Relaxed point defects in Zr4N3 (C2/m)

Each is one defect in a periodic cell, named by the atoms that it adds and removes. Nearby atoms may have rearranged, and its site needn't be the most stable one. Unless it was free, the lattice is the bulk crystal's, which may come from another functional.

One interstitial Co atom (CoN30Zr40), relaxed in r2SCAN with the lattice free:
71
Lattice="-4.373 -8.1464 -5.5585 10.8344 0 0.0077 -21.6687 -16.2927 -0.0154" pbc="T T T"
N -9.779 -16.302 -5.559
N -9.779 -13.029 -5.559
Zr -16.698 -22.812 -4.971
Zr -22.089 -21.173 -4.972
Zr -16.695 -19.561 -4.958
Zr -5.86 -9.77 -4.951
Zr -0.42 -8.158 -4.957
Zr -11.265 -17.919 -4.95
Zr -5.837 -16.297 -4.911
Zr -11.27 -14.666 -4.937
Zr -5.837 -13.034 -4.911
Zr -0.431 -11.412 -4.942
N -18.185 -21.172 -4.25
N -12.703 -19.547 -4.231
N -18.144 -17.927 -4.229
N -12.723 -16.294 -4.229
N -7.301 -14.666 -4.203
N -1.888 -13.037 -4.222
N -7.309 -11.404 -4.221
N -1.868 -9.784 -4.223
N 3.484 -8.159 -4.235
N -1.863 -6.519 -4.223
Zr -14.124 -21.178 -3.559
Zr -19.574 -19.546 -3.551
Zr -14.151 -14.666 -3.561
Zr -3.29 -8.153 -3.551
Zr -14.14 -17.935 -3.546
Zr -8.715 -16.299 -3.527
Zr -8.715 -13.032 -3.527
Zr -3.305 -11.396 -3.539
Zr -8.739 -9.785 -3.543
Zr 2.079 -6.519 -3.545
Co -4.879 -6.519 -2.812
Zr -17.287 -17.935 -2.093
Zr -11.877 -16.299 -2.104
Zr -6.441 -14.666 -2.07
Zr -11.877 -13.032 -2.104
Zr -6.452 -11.396 -2.085
Zr -1.018 -9.785 -2.08
Zr -6.467 -8.153 -2.072
Zr -1.002 -6.519 -2.071
Zr 4.367 -4.885 -2.065
Zr -1.018 -3.254 -2.08
N -13.282 -17.927 -1.41
N -18.704 -16.294 -1.41
N -13.291 -14.666 -1.428
N -7.869 -13.037 -1.402
N -13.282 -11.404 -1.41
N -7.889 -9.784 -1.401
N -2.407 -8.159 -1.381
N 2.94 -6.519 -1.393
N -2.407 -4.88 -1.381
N 2.945 -3.254 -1.393
Zr -14.755 -16.297 -0.72
Zr -9.322 -14.666 -0.695
Zr -14.755 -13.034 -0.72
Zr -9.327 -11.412 -0.682
Zr -3.897 -9.77 -0.673
Zr -9.338 -8.158 -0.667
Zr -3.894 -6.519 -0.661
Zr 1.497 -4.881 -0.659
Zr 6.937 -3.268 -0.665
Zr 1.508 -1.626 -0.674
N -10.813 -16.302 -0.072
N -10.813 -13.029 -0.072
N -16.238 -14.666 -0.043
N -5.397 -11.396 -0.036
N -10.822 -9.788 -0.036
N 0.019 -6.519 -0.03
N 0.013 -3.25 -0.029
N 5.437 -1.642 -0.029
